Relaxed surfaces of ZrVAs (I4/mmm)

Miller indices refer to the conventional cell with roughly a = 3.8 Å, c = 14.1 Å. A slab's termination, or an adsorbate's site, needn't be the most stable one. Unless it was free, the lattice is the bulk crystal's, which may come from another functional.

A (001) slab (2 As, 2 V and 2 Zr atoms), relaxed in RPBE:
6
Lattice="3.7987 0 0 0 3.7987 0 0 0 19.8974" pbc="T T F"
Zr 0 0 7.755
As 1.899 1.899 8.087
V 1.899 0 9.949
V 0 1.899 9.949
As 1.899 1.899 11.811
Zr 0 0 12.143

A (001) slab with H added as an adsorbate (4 As, 1 H, 4 V and 4 Zr atoms), relaxed in RPBE with the first 8 atoms held:
13
Lattice="3.7987 3.7987 0 -3.7987 3.7987 0 0 0 19.8974" pbc="T T F"
Zr 0 0 6.505
Zr 0 3.799 6.505
As -1.899 1.899 6.837
As 1.899 1.899 6.837
V 0 1.899 8.699
V -1.899 3.799 8.699
V 1.899 3.799 8.699
V 0 5.698 8.699
As -1.758 1.899 10.506
As 1.758 1.899 10.506
Zr 0 3.992 11.053
Zr 0 7.404 11.053
H 0 5.698 12.356

A (001) slab with H added as an adsorbate (4 As, 1 H, 4 V and 4 Zr atoms), relaxed in RPBE with the first 8 atoms held:
13
Lattice="3.7987 3.7987 0 -3.7987 3.7987 0 0 0 19.8974" pbc="T T F"
Zr 0 0 6.505
Zr 0 3.799 6.505
As -1.899 1.899 6.837
As 1.899 1.899 6.837
V 0 1.899 8.699
V -1.899 3.799 8.699
V 1.899 3.799 8.699
V 0 5.698 8.699
As -1.899 1.899 10.516
As 1.899 1.899 10.516
Zr 0 3.799 10.952
Zr 0 0 11.097
H 0 7.586 13.012
